Relaxed point defects in Se3BW (P-3m1)

Each is one defect in a periodic cell, named by the atoms that it adds and removes. Nearby atoms may have rearranged, and its site needn't be the most stable one. Unless it was free, the lattice is the bulk crystal's, which may come from another functional.

One interstitial Se atom (B36Se109W36, charge +2), loosely relaxed in r2SCAN+rVV10:
181
Lattice="9.8507 0 0 4.9254 8.531 0 0 0 40.5122" pbc="T T T"
Se 1.635 0.943 1.805
Se 4.92 0.945 1.805
Se 8.203 0.943 1.805
Se 3.279 3.787 1.805
Se 6.561 3.787 1.806
Se 9.845 3.787 1.805
Se 4.919 6.631 1.805
Se 8.203 6.631 1.805
Se 11.486 6.63 1.806
B 4.921 2.841 2.713
B 8.204 2.84 2.713
B 11.488 2.84 2.713
B 6.562 5.684 2.713
B 9.845 5.684 2.713
B 13.129 5.684 2.713
B 8.205 8.528 2.713
B 11.487 8.528 2.713
B 14.771 8.527 2.713
B 0.006 0.005 4.395
B 3.29 0.006 4.395
B 6.572 0.005 4.396
B 1.648 2.849 4.395
B 8.215 2.849 4.396
B 4.932 2.85 4.396
B 3.289 5.693 4.396
B 6.573 5.694 4.396
B 9.856 5.693 4.395
Se 3.292 1.903 5.304
Se 6.574 1.903 5.304
Se 9.859 1.902 5.304
Se 4.933 4.747 5.304
Se 8.216 4.746 5.305
Se 11.498 4.746 5.304
Se 6.575 7.591 5.304
Se 9.857 7.588 5.305
Se 13.141 7.59 5.304
Se 1.643 0.949 8.695
Se 4.928 0.948 8.694
Se 8.212 0.949 8.695
Se 3.283 3.794 8.694
Se 6.571 3.794 8.693
Se 9.853 3.793 8.694
Se 4.927 6.639 8.694
Se 8.211 6.637 8.695
Se 11.494 6.637 8.695
W 3.279 1.892 10.362
W 6.565 1.891 10.361
W 9.847 1.893 10.365
W 4.922 4.739 10.361
W 8.208 4.737 10.363
W 11.487 4.738 10.364
W 6.564 7.579 10.365
W 9.847 7.577 10.364
W 13.13 7.58 10.365
Se 1.643 0.949 12.03
Se 4.928 0.949 12.023
Se 8.213 0.95 12.03
Se 3.285 3.795 12.022
Se 6.569 3.794 12.021
Se 9.853 3.794 12.031
Se 4.928 6.639 12.029
Se 8.212 6.636 12.032
Se 11.494 6.637 12.031
Se 3.354 1.938 15.131
Se 6.496 1.951 15.153
Se 4.935 4.646 15.16
Se 9.839 1.982 15.304
Se 8.2 4.733 15.251
Se 11.506 4.724 15.276
Se 6.632 7.524 15.305
Se 13.057 7.533 15.282
Se 9.846 7.604 15.283
W 4.92 1.042 16.946
W 3.35 3.744 16.946
W 9.842 3.865 16.947
W 8.264 6.59 16.948
W 11.447 6.606 16.942
W 1.987 1.147 16.954
W 7.889 1.13 16.96
W 6.536 3.77 16.95
W 4.923 6.27 16.964
Se 0.024 0.018 17.214
Se 8.2 4.732 18.647
Se 11.51 4.722 18.61
Se 9.847 7.608 18.601
Se 6.473 1.955 18.743
Se 9.817 2.115 18.73
Se 4.928 4.62 18.741
Se 6.736 7.434 18.733
Se 12.978 7.483 18.692
Se 3.373 1.948 18.759
Se 4.929 0.95 21.896
Se 1.646 0.95 21.889
Se 8.212 0.951 21.889
Se 3.287 3.794 21.896
Se 6.571 3.794 21.898
Se 9.856 3.798 21.893
Se 4.93 6.636 21.89
Se 8.217 6.637 21.893
Se 11.495 6.637 21.892
W 3.28 1.892 23.558
W 6.566 1.892 23.559
W 9.849 1.893 23.554
W 4.924 4.738 23.559
W 8.208 4.737 23.56
W 11.492 4.738 23.559
W 6.566 7.58 23.554
W 9.851 7.58 23.559
W 13.133 7.581 23.555
Se 1.643 0.949 25.226
Se 8.215 0.95 25.227
Se 4.929 0.951 25.229
Se 3.288 3.793 25.229
Se 6.571 3.794 25.229
Se 9.856 3.792 25.228
Se 4.93 6.64 25.227
Se 8.212 6.64 25.228
Se 11.499 6.639 25.229
Se 3.282 1.894 28.495
Se 6.567 1.894 28.494
Se 9.85 1.895 28.496
Se 4.924 4.74 28.494
Se 8.21 4.739 28.495
Se 11.491 4.739 28.495
Se 6.567 7.583 28.496
Se 9.849 7.582 28.496
Se 13.134 7.583 28.496
W 1.646 0.952 30.163
W 4.93 0.953 30.161
W 8.214 0.952 30.162
W 3.289 3.796 30.161
W 6.572 3.796 30.16
W 9.856 3.796 30.163
W 4.93 6.64 30.162
W 8.214 6.64 30.163
W 11.497 6.64 30.162
Se 3.283 1.895 31.828
Se 6.566 1.896 31.827
Se 9.849 1.895 31.829
Se 4.925 4.738 31.827
Se 8.207 4.737 31.828
Se 11.493 4.738 31.828
Se 6.566 7.581 31.829
Se 9.85 7.584 31.828
Se 13.133 7.582 31.828
Se 1.635 0.942 35.207
Se 4.919 0.943 35.206
Se 8.202 0.941 35.207
Se 3.278 3.785 35.206
Se 6.56 3.786 35.207
Se 9.843 3.785 35.206
Se 4.917 6.63 35.207
Se 8.201 6.629 35.206
Se 11.484 6.628 35.207
B 4.92 2.839 36.113
B 8.203 2.838 36.113
B 11.487 2.839 36.113
B 6.56 5.682 36.113
B 9.844 5.681 36.113
B 13.127 5.682 36.113
B 8.203 8.526 36.112
B 11.486 8.525 36.113
B 14.77 8.526 36.114
B 0.005 0.004 37.797
B 3.289 0.004 37.795
B 6.572 0.004 37.796
B 1.647 2.848 37.796
B 4.931 2.848 37.796
B 8.215 2.847 37.796
B 3.288 5.692 37.796
B 6.572 5.692 37.796
B 9.855 5.691 37.795
Se 3.29 1.901 38.701
Se 6.573 1.901 38.702
Se 9.858 1.9 38.703
Se 4.931 4.745 38.702
Se 8.215 4.744 38.702
Se 11.497 4.745 38.702
Se 6.573 7.589 38.703
Se 9.856 7.587 38.702
Se 13.14 7.588 38.703

One interstitial Se atom (B36Se109W36, charge -2), relaxed in r2SCAN+rVV10:
181
Lattice="9.8507 0 0 4.9254 8.531 0 0 0 40.5122" pbc="T T T"
Se 1.637 0.948 1.469
Se 4.922 0.948 1.466
Se 8.205 0.948 1.47
Se 3.28 3.791 1.466
Se 6.563 3.791 1.467
Se 9.847 3.792 1.467
Se 4.921 6.636 1.469
Se 8.205 6.636 1.467
Se 11.488 6.635 1.467
B 3.282 0.002 2.374
B 6.565 0.001 2.374
B 9.848 0.001 2.377
B 4.923 2.845 2.373
B 8.207 2.846 2.374
B 11.491 2.846 2.374
B 6.565 5.689 2.374
B 9.848 5.689 2.372
B 13.132 5.688 2.374
B 3.292 0.01 4.048
B 6.574 0.01 4.048
B 1.649 2.855 4.048
B 4.933 2.854 4.047
B 8.217 2.855 4.048
B 3.29 5.697 4.048
B 6.575 5.698 4.048
B 9.858 5.698 4.046
B 0.007 0.01 4.051
Se 3.293 1.908 4.951
Se 6.577 1.908 4.952
Se 9.86 1.909 4.953
Se 4.936 4.751 4.952
Se 8.219 4.753 4.951
Se 11.501 4.752 4.952
Se 6.578 7.595 4.953
Se 9.861 7.593 4.952
Se 13.142 7.595 4.953
Se 1.639 0.95 8.096
Se 4.926 0.937 8.095
Se 8.215 0.95 8.097
Se 3.272 3.803 8.096
Se 6.583 3.804 8.094
Se 9.852 3.799 8.123
Se 4.926 6.644 8.097
Se 8.214 6.635 8.123
Se 11.483 6.633 8.124
W 3.284 1.898 9.744
W 6.558 1.899 9.74
W 4.923 4.733 9.74
W 9.848 1.887 9.77
W 8.205 4.737 9.787
W 11.489 4.732 9.789
W 6.557 7.587 9.769
W 9.842 7.586 9.788
W 13.133 7.585 9.767
Se 1.656 0.957 11.433
Se 4.929 0.964 11.438
Se 8.199 0.953 11.433
Se 3.298 3.791 11.437
Se 6.557 3.789 11.432
Se 4.923 6.633 11.434
Se 9.852 3.781 11.459
Se 8.198 6.647 11.457
Se 11.502 6.645 11.456
Se 0.007 0.001 13.617
Se 3.282 1.893 15.817
Se 6.582 1.892 15.817
Se 9.86 1.905 15.841
Se 8.227 4.746 15.842
Se 11.487 4.746 15.837
Se 4.931 4.753 15.816
Se 6.585 7.583 15.842
Se 9.856 7.573 15.835
Se 13.128 7.578 15.841
W 4.94 0.949 17.486
W 8.226 0.949 17.501
W 1.651 0.953 17.503
W 3.294 3.804 17.486
W 6.58 3.801 17.487
W 9.861 3.803 17.529
W 4.936 6.65 17.501
W 8.226 6.637 17.529
W 11.498 6.639 17.527
Se 3.299 1.902 19.151
Se 6.569 1.9 19.151
Se 9.857 1.891 19.174
Se 4.932 4.738 19.152
Se 8.204 4.735 19.179
Se 11.509 4.735 19.176
Se 6.569 7.588 19.174
Se 9.857 7.595 19.177
Se 13.144 7.586 19.175
Se 1.641 0.943 22.256
Se 4.924 0.947 22.255
Se 8.207 0.943 22.256
Se 3.285 3.786 22.256
Se 6.563 3.786 22.256
Se 9.849 3.786 22.256
Se 4.924 6.631 22.254
Se 8.207 6.631 22.257
Se 11.49 6.63 22.256
W 3.278 1.887 23.925
W 6.561 1.886 23.925
W 9.844 1.887 23.924
W 4.918 4.734 23.924
W 8.202 4.729 23.923
W 11.487 4.729 23.923
W 6.559 7.575 23.924
W 9.844 7.577 23.923
W 13.13 7.574 23.924
Se 1.639 0.942 25.59
Se 4.924 0.945 25.588
Se 8.208 0.942 25.59
Se 3.283 3.787 25.588
Se 6.564 3.787 25.588
Se 9.849 3.787 25.587
Se 4.923 6.632 25.59
Se 8.208 6.63 25.586
Se 11.49 6.63 25.586
Se 3.282 1.896 28.675
Se 6.565 1.896 28.675
Se 9.848 1.894 28.672
Se 4.924 4.739 28.673
Se 8.209 4.74 28.676
Se 11.488 4.74 28.676
Se 6.564 7.584 28.673
Se 9.848 7.581 28.673
Se 13.133 7.582 28.672
W 4.928 0.947 30.342
W 8.212 0.949 30.342
W 1.643 0.952 30.342
W 3.287 3.796 30.342
W 6.569 3.797 30.342
W 9.852 3.79 30.344
W 4.927 6.636 30.341
W 8.211 6.64 30.343
W 11.494 6.64 30.343
Se 3.282 1.896 32.005
Se 6.565 1.896 32.005
Se 9.847 1.894 32.009
Se 4.924 4.74 32.007
Se 8.207 4.739 32.008
Se 11.489 4.738 32.007
Se 6.563 7.583 32.007
Se 9.847 7.582 32.008
Se 13.132 7.582 32.008
Se 1.632 0.938 35.173
Se 4.915 0.939 35.174
Se 8.199 0.938 35.174
Se 3.274 3.782 35.173
Se 6.557 3.782 35.175
Se 9.84 3.782 35.174
Se 4.915 6.626 35.174
Se 8.198 6.625 35.174
Se 11.482 6.626 35.175
B 4.917 2.836 36.079
B 8.201 2.835 36.08
B 11.485 2.836 36.079
B 6.559 5.679 36.08
B 9.842 5.679 36.079
B 13.126 5.679 36.08
B 8.201 8.523 36.079
B 11.484 8.523 36.08
B 14.768 8.523 36.079
B 0.002 0.001 37.754
B 3.286 0.001 37.754
B 6.569 0.001 37.754
B 1.644 2.845 37.754
B 4.927 2.844 37.754
B 8.211 2.844 37.755
B 3.285 5.688 37.754
B 6.569 5.688 37.755
B 9.852 5.688 37.754
Se 3.287 1.898 38.659
Se 6.57 1.898 38.66
Se 9.855 1.898 38.659
Se 4.929 4.741 38.66
Se 8.213 4.742 38.66
Se 11.495 4.742 38.66
Se 6.571 7.586 38.659
Se 9.854 7.585 38.66
Se 13.138 7.585 38.659

One interstitial Se atom (B36Se109W36, charge +1, atomic moments summing to 0.8 μB), loosely relaxed in r2SCAN+rVV10:
181
Lattice="9.8507 0 0 4.9254 8.531 0 0 0 40.5122" pbc="T T T"
Se 1.639 0.944 1.806
Se 4.923 0.946 1.807
Se 8.206 0.944 1.807
Se 3.282 3.788 1.807
Se 6.564 3.788 1.808
Se 9.848 3.788 1.808
Se 4.922 6.632 1.807
Se 8.206 6.632 1.807
Se 11.489 6.631 1.808
B 1.641 2.841 2.717
B 4.924 2.842 2.718
B 8.208 2.841 2.718
B 3.282 5.685 2.718
B 6.566 5.686 2.718
B 9.849 5.685 2.718
B 4.924 8.529 2.717
B 8.208 8.529 2.717
B 11.491 8.529 2.718
B 0.008 0.007 4.397
B 3.293 0.007 4.397
B 6.575 0.007 4.398
B 1.651 2.851 4.397
B 4.934 2.851 4.398
B 8.218 2.85 4.398
B 3.292 5.694 4.398
B 6.576 5.694 4.398
B 9.859 5.694 4.398
Se 3.295 1.904 5.308
Se 6.578 1.904 5.309
Se 9.862 1.903 5.308
Se 4.936 4.748 5.309
Se 8.219 4.747 5.31
Se 11.502 4.747 5.309
Se 6.577 7.592 5.308
Se 9.861 7.59 5.31
Se 13.145 7.591 5.309
Se 1.641 0.948 8.68
Se 4.926 0.946 8.679
Se 8.212 0.948 8.68
Se 3.282 3.794 8.68
Se 6.571 3.794 8.679
Se 9.852 3.793 8.68
Se 4.927 6.638 8.68
Se 8.211 6.636 8.68
Se 11.494 6.637 8.681
W 3.277 1.891 10.347
W 6.565 1.891 10.347
W 4.921 4.738 10.347
W 9.847 1.893 10.351
W 8.208 4.737 10.351
W 11.487 4.738 10.351
W 6.564 7.578 10.351
W 9.847 7.577 10.351
W 13.131 7.579 10.351
Se 1.641 0.948 12.015
Se 4.927 0.949 12.009
Se 8.212 0.949 12.016
Se 3.284 3.793 12.009
Se 6.569 3.793 12.008
Se 9.853 3.793 12.019
Se 4.928 6.637 12.017
Se 8.211 6.637 12.019
Se 11.495 6.637 12.019
Se 3.331 1.927 15.122
Se 6.512 1.944 15.154
Se 4.936 4.665 15.16
Se 8.191 4.727 15.226
Se 11.513 4.715 15.243
Se 9.841 7.617 15.249
Se 9.835 1.927 15.337
Se 6.584 7.55 15.335
Se 13.101 7.561 15.329
W 4.914 1.042 16.935
W 3.348 3.74 16.936
W 6.53 3.768 16.943
W 9.842 3.868 16.911
W 8.267 6.589 16.911
W 11.434 6.599 16.908
W 1.969 1.136 16.956
W 7.897 1.122 16.977
W 4.92 6.283 16.982
Se 0.018 0.014 17.503
Se 8.203 4.734 18.615
Se 11.501 4.723 18.579
Se 9.843 7.602 18.57
Se 3.369 1.946 18.748
Se 6.461 1.956 18.739
Se 9.817 2.201 18.748
Se 4.924 4.611 18.737
Se 6.81 7.394 18.746
Se 12.886 7.43 18.719
Se 4.929 0.948 21.909
Se 1.645 0.95 21.901
Se 8.212 0.951 21.902
Se 3.285 3.795 21.909
Se 6.573 3.795 21.911
Se 9.855 3.801 21.911
Se 4.93 6.637 21.902
Se 8.219 6.634 21.911
Se 11.491 6.634 21.91
W 3.281 1.892 23.571
W 6.566 1.893 23.572
W 9.85 1.893 23.568
W 4.924 4.738 23.572
W 8.208 4.737 23.578
W 11.491 4.737 23.577
W 6.566 7.581 23.568
W 9.85 7.58 23.576
W 13.133 7.58 23.568
Se 1.644 0.949 25.24
Se 8.215 0.949 25.239
Se 4.929 0.952 25.243
Se 3.289 3.792 25.243
Se 6.57 3.793 25.245
Se 9.855 3.79 25.246
Se 4.93 6.64 25.24
Se 8.211 6.64 25.245
Se 11.499 6.639 25.245
Se 3.283 1.896 28.485
Se 6.568 1.896 28.484
Se 9.851 1.896 28.486
Se 4.925 4.74 28.484
Se 8.211 4.74 28.485
Se 11.491 4.741 28.485
Se 6.567 7.584 28.486
Se 9.851 7.582 28.485
Se 13.135 7.584 28.486
W 4.931 0.953 30.15
W 3.289 3.797 30.15
W 6.573 3.797 30.149
W 1.648 0.953 30.151
W 8.215 0.953 30.151
W 9.856 3.797 30.151
W 4.931 6.641 30.151
W 8.214 6.64 30.151
W 11.498 6.641 30.151
Se 3.284 1.897 31.818
Se 6.567 1.896 31.818
Se 9.851 1.897 31.82
Se 4.926 4.739 31.818
Se 8.209 4.739 31.819
Se 11.494 4.74 31.819
Se 6.568 7.583 31.82
Se 9.851 7.584 31.819
Se 13.134 7.583 31.82
Se 1.634 0.942 35.204
Se 4.918 0.942 35.202
Se 8.201 0.94 35.204
Se 3.277 3.786 35.203
Se 6.56 3.786 35.203
Se 9.843 3.785 35.203
Se 4.917 6.63 35.203
Se 8.201 6.629 35.203
Se 11.484 6.628 35.203
B 4.92 2.839 36.114
B 8.203 2.838 36.114
B 11.487 2.839 36.114
B 6.561 5.683 36.114
B 9.844 5.681 36.114
B 13.128 5.682 36.114
B 8.204 8.526 36.114
B 11.486 8.525 36.114
B 14.77 8.526 36.115
B 0.004 0.004 37.795
B 3.288 0.004 37.794
B 6.571 0.003 37.794
B 1.646 2.848 37.794
B 4.93 2.848 37.794
B 8.213 2.847 37.794
B 3.287 5.691 37.794
B 6.571 5.692 37.794
B 9.854 5.69 37.794
Se 3.29 1.901 38.704
Se 6.573 1.9 38.704
Se 9.857 1.901 38.705
Se 4.931 4.744 38.704
Se 8.214 4.744 38.704
Se 11.497 4.745 38.705
Se 6.573 7.589 38.705
Se 9.856 7.587 38.705
Se 13.14 7.588 38.706

One interstitial Se atom (B36Se109W36, charge -1, atomic moments summing to 0.8 μB), loosely relaxed in r2SCAN+rVV10:
181
Lattice="9.8507 0 0 4.9254 8.531 0 0 0 40.5122" pbc="T T T"
Se 1.639 0.946 1.527
Se 4.922 0.945 1.523
Se 8.207 0.946 1.528
Se 3.28 3.788 1.524
Se 6.564 3.789 1.526
Se 9.847 3.79 1.527
Se 4.922 6.634 1.527
Se 8.204 6.633 1.525
Se 11.488 6.633 1.524
B -0.001 -0.001 2.434
B 4.924 2.842 2.431
B 8.207 2.842 2.434
B 11.491 2.843 2.432
B 6.564 5.686 2.433
B 9.848 5.687 2.431
B 13.132 5.686 2.43
B 8.208 8.53 2.432
B 11.491 8.53 2.431
B 0.007 0.007 4.109
B 3.291 0.006 4.107
B 6.573 0.007 4.105
B 4.931 2.849 4.105
B 1.648 2.85 4.107
B 8.215 2.85 4.108
B 3.289 5.694 4.104
B 6.574 5.693 4.108
B 9.856 5.694 4.106
Se 3.291 1.903 5.011
Se 6.573 1.903 5.012
Se 9.858 1.904 5.014
Se 4.931 4.746 5.01
Se 8.216 4.747 5.014
Se 11.499 4.748 5.01
Se 6.576 7.589 5.013
Se 9.859 7.59 5.012
Se 13.141 7.589 5.009
Se 1.574 0.898 8.24
Se 4.846 0.884 8.224
Se 8.147 0.902 8.216
Se 3.199 3.741 8.224
Se 6.529 3.762 8.208
Se 9.794 3.754 8.248
Se 4.863 6.59 8.216
Se 8.158 6.589 8.248
Se 11.421 6.583 8.247
W 3.22 1.848 9.887
W 9.769 1.848 9.895
W 6.48 1.86 9.854
W 4.86 4.666 9.854
W 8.15 4.693 9.914
W 11.426 4.686 9.921
W 6.496 7.518 9.896
W 9.782 7.533 9.921
W 13.064 7.53 9.886
Se 8.096 0.922 11.521
Se 4.855 6.538 11.523
Se 1.576 0.898 11.554
Se 4.869 0.914 11.571
Se 3.234 3.744 11.572
Se 6.498 3.742 11.556
Se 9.788 3.736 11.593
Se 8.142 6.594 11.594
Se 11.444 6.596 11.592
Se 14.764 8.518 13.648
Se 3.34 1.939 15.716
Se 6.643 1.944 15.712
Se 4.997 4.8 15.713
Se 11.546 4.793 15.737
Se 9.916 7.617 15.735
Se 9.933 1.99 15.779
Se 8.288 4.794 15.75
Se 6.682 7.623 15.782
Se 13.215 7.639 15.75
W 1.72 1.006 17.422
W 5.004 0.999 17.384
W 8.29 1.017 17.408
W 6.636 3.844 17.391
W 3.358 3.853 17.385
W 5.016 6.689 17.411
W 8.302 6.677 17.449
W 11.564 6.688 17.42
W 9.924 3.867 17.451
Se 6.626 1.945 19.057
Se 9.919 1.946 19.09
Se 3.366 1.955 19.057
Se 4.991 4.781 19.057
Se 8.255 4.774 19.097
Se 11.583 4.796 19.082
Se 6.639 7.633 19.09
Se 9.935 7.646 19.082
Se 13.214 7.639 19.066
Se 4.929 0.949 22.19
Se 1.646 0.95 22.192
Se 8.211 0.95 22.191
Se 3.287 3.793 22.19
Se 6.569 3.793 22.19
Se 9.854 3.794 22.193
Se 4.929 6.637 22.191
Se 8.213 6.637 22.194
Se 11.496 6.637 22.194
W 3.283 1.893 23.859
W 6.564 1.893 23.859
W 9.849 1.893 23.858
W 4.923 4.736 23.858
W 8.206 4.735 23.859
W 11.491 4.736 23.859
W 6.565 7.58 23.859
W 9.849 7.58 23.86
W 13.133 7.58 23.859
Se 1.645 0.949 25.522
Se 4.928 0.949 25.524
Se 8.21 0.949 25.523
Se 3.287 3.792 25.523
Se 6.568 3.793 25.523
Se 9.853 3.792 25.523
Se 4.927 6.636 25.523
Se 8.211 6.635 25.523
Se 11.496 6.636 25.524
Se 3.286 1.895 28.648
Se 6.571 1.894 28.647
Se 9.855 1.896 28.646
Se 4.929 4.739 28.646
Se 8.214 4.74 28.649
Se 11.497 4.738 28.649
Se 6.571 7.584 28.647
Se 9.853 7.582 28.647
Se 13.137 7.583 28.646
W 1.65 0.952 30.313
W 4.934 0.951 30.312
W 8.218 0.951 30.312
W 3.293 3.796 30.313
W 6.576 3.795 30.312
W 9.859 3.795 30.314
W 4.933 6.639 30.312
W 8.217 6.639 30.313
W 11.5 6.639 30.312
Se 3.287 1.895 31.975
Se 6.572 1.895 31.974
Se 9.854 1.894 31.976
Se 4.93 4.74 31.975
Se 8.213 4.739 31.976
Se 11.497 4.739 31.976
Se 6.57 7.583 31.976
Se 9.855 7.583 31.976
Se 13.138 7.582 31.975
Se 1.627 0.939 35.161
Se 4.909 0.94 35.161
Se 8.194 0.938 35.16
Se 3.269 3.782 35.161
Se 6.552 3.783 35.162
Se 9.835 3.783 35.161
Se 4.909 6.627 35.159
Se 8.193 6.626 35.162
Se 11.475 6.626 35.16
B 4.911 2.836 36.068
B 8.195 2.836 36.067
B 11.479 2.836 36.067
B 6.552 5.68 36.067
B 9.836 5.679 36.068
B 13.119 5.68 36.065
B 8.195 8.523 36.067
B 11.477 8.523 36.066
B 14.762 8.523 36.065
B 3.277 0 37.74
B 6.56 0 37.739
B 9.844 0 37.738
B 4.919 2.844 37.741
B 8.202 2.843 37.739
B 11.486 2.844 37.739
B 6.56 5.688 37.74
B 9.845 5.687 37.74
B 13.127 5.687 37.738
Se 3.278 1.897 38.647
Se 6.562 1.896 38.648
Se 9.845 1.896 38.645
Se 4.919 4.741 38.647
Se 8.205 4.74 38.645
Se 11.488 4.741 38.647
Se 6.562 7.585 38.646
Se 9.846 7.584 38.647
Se 13.129 7.585 38.645

W in place of one B atom (B35Se108W37, charge +1), loosely relaxed in r2SCAN+rVV10:
180
Lattice="9.8507 0 0 4.9254 8.531 0 0 0 40.5122" pbc="T T T"
Se 9.616 3.823 1.53
Se 8.063 0.996 1.638
Se 1.85 0.957 1.713
Se 4.914 0.903 1.79
Se 8.191 6.583 1.827
Se 11.498 6.571 1.787
Se 3.222 3.778 1.916
Se 6.41 3.81 1.872
Se 4.904 6.773 2.187
B 8.09 2.895 2.556
B 11.487 8.507 2.644
B 9.84 5.597 2.659
B 8.247 8.465 2.709
B 4.867 2.783 2.77
B 6.542 5.646 2.783
B 13.111 5.653 2.79
B 1.889 2.661 2.907
W 9.883 1.768 3.265
B 4.951 8.113 3.824
B 9.872 5.602 4.349
B 11.52 8.486 4.318
B 8.156 2.868 4.421
B 8.239 8.467 4.388
B 4.909 2.804 4.455
B 3.26 5.648 4.462
B 6.59 5.64 4.453
B 1.724 2.773 4.657
Se 13.222 7.589 5.144
Se 6.519 7.572 5.166
Se 6.588 1.849 5.269
Se 8.214 4.722 5.31
Se 9.898 7.51 5.263
Se 3.357 1.778 5.447
Se 4.927 4.702 5.357
Se 11.512 4.726 5.364
Se 9.866 2.013 5.652
Se 1.656 0.964 8.691
Se 4.946 0.963 8.693
Se 8.221 0.961 8.695
Se 3.296 3.808 8.692
Se 6.584 3.806 8.688
Se 9.865 3.816 8.705
Se 4.939 6.651 8.682
Se 8.219 6.651 8.684
Se 11.508 6.651 8.689
W 3.293 1.906 10.354
W 6.577 1.909 10.357
W 9.859 1.907 10.356
W 4.935 4.751 10.35
W 8.214 4.753 10.357
W 11.503 4.753 10.359
W 6.573 7.593 10.351
W 9.858 7.592 10.351
W 13.144 7.591 10.356
Se 1.655 0.962 12.022
Se 4.939 0.961 12.023
Se 8.225 0.964 12.025
Se 3.3 3.805 12.023
Se 6.58 3.809 12.025
Se 9.863 3.807 12.026
Se 4.941 6.648 12.022
Se 8.221 6.654 12.022
Se 11.504 6.653 12.024
Se 3.285 1.897 15.296
Se 6.569 1.897 15.297
Se 9.853 1.897 15.295
Se 4.927 4.74 15.296
Se 8.21 4.739 15.295
Se 11.493 4.741 15.296
Se 6.568 7.585 15.295
Se 9.852 7.584 15.295
Se 13.136 7.584 15.296
W 1.649 0.953 16.961
W 4.932 0.952 16.961
W 8.217 0.953 16.961
W 3.29 3.798 16.961
W 6.574 3.797 16.961
W 9.858 3.797 16.961
W 4.932 6.641 16.961
W 8.215 6.64 16.96
W 11.499 6.641 16.961
Se 3.286 1.897 18.627
Se 6.569 1.897 18.627
Se 9.854 1.896 18.629
Se 4.927 4.74 18.628
Se 8.211 4.74 18.629
Se 11.493 4.74 18.629
Se 6.569 7.585 18.629
Se 9.852 7.582 18.629
Se 13.136 7.584 18.629
Se 1.646 0.951 21.885
Se 4.929 0.953 21.886
Se 8.213 0.952 21.884
Se 3.289 3.794 21.885
Se 6.571 3.795 21.886
Se 9.855 3.795 21.885
Se 4.93 6.639 21.884
Se 8.214 6.639 21.886
Se 11.497 6.639 21.886
W 3.282 1.895 23.551
W 6.566 1.895 23.551
W 9.85 1.894 23.55
W 4.924 4.739 23.551
W 8.208 4.738 23.551
W 11.493 4.739 23.55
W 6.566 7.582 23.551
W 9.85 7.584 23.551
W 13.134 7.583 23.55
Se 1.645 0.951 25.215
Se 4.93 0.952 25.216
Se 8.214 0.952 25.216
Se 3.289 3.795 25.216
Se 6.571 3.796 25.215
Se 9.856 3.795 25.214
Se 4.93 6.639 25.215
Se 8.214 6.639 25.214
Se 11.497 6.639 25.215
Se 3.278 1.897 28.474
Se 6.562 1.897 28.473
Se 9.844 1.897 28.473
Se 4.92 4.74 28.473
Se 8.204 4.741 28.472
Se 11.486 4.741 28.473
Se 6.561 7.583 28.474
Se 9.845 7.583 28.474
Se 13.128 7.584 28.473
W 1.641 0.953 30.141
W 4.925 0.953 30.142
W 8.208 0.953 30.141
W 3.283 3.797 30.142
W 6.567 3.797 30.142
W 9.849 3.798 30.141
W 4.924 6.64 30.142
W 8.208 6.64 30.142
W 11.492 6.641 30.142
Se 3.277 1.896 31.807
Se 6.561 1.896 31.808
Se 9.844 1.897 31.808
Se 4.919 4.74 31.808
Se 8.202 4.741 31.809
Se 11.486 4.74 31.807
Se 6.559 7.584 31.808
Se 9.844 7.583 31.809
Se 13.128 7.584 31.808
Se 1.627 0.957 35.209
Se 4.911 0.959 35.215
Se 8.195 0.957 35.21
Se 3.269 3.803 35.208
Se 6.554 3.803 35.209
Se 9.837 3.801 35.207
Se 4.908 6.645 35.208
Se 8.193 6.645 35.213
Se 11.478 6.645 35.213
B 3.27 0.011 36.123
B 6.555 0.011 36.123
B 9.838 0.009 36.12
B 4.913 2.859 36.119
B 8.196 2.855 36.119
B 11.48 2.855 36.118
B 6.55 5.7 36.122
B 9.837 5.697 36.12
B 13.122 5.698 36.123
B 3.279 0.02 37.804
B 6.563 0.02 37.804
B 9.846 0.017 37.801
B 4.921 2.865 37.799
B 8.205 2.862 37.799
B 11.489 2.862 37.798
B 6.559 5.71 37.804
B 9.846 5.707 37.801
B 13.129 5.708 37.805
Se 3.283 1.919 38.71
Se 6.562 1.92 38.71
Se 9.849 1.913 38.71
Se 4.92 4.762 38.72
Se 8.202 4.761 38.706
Se 11.489 4.758 38.711
Se 6.563 7.606 38.718
Se 9.848 7.602 38.715
Se 13.132 7.604 38.718
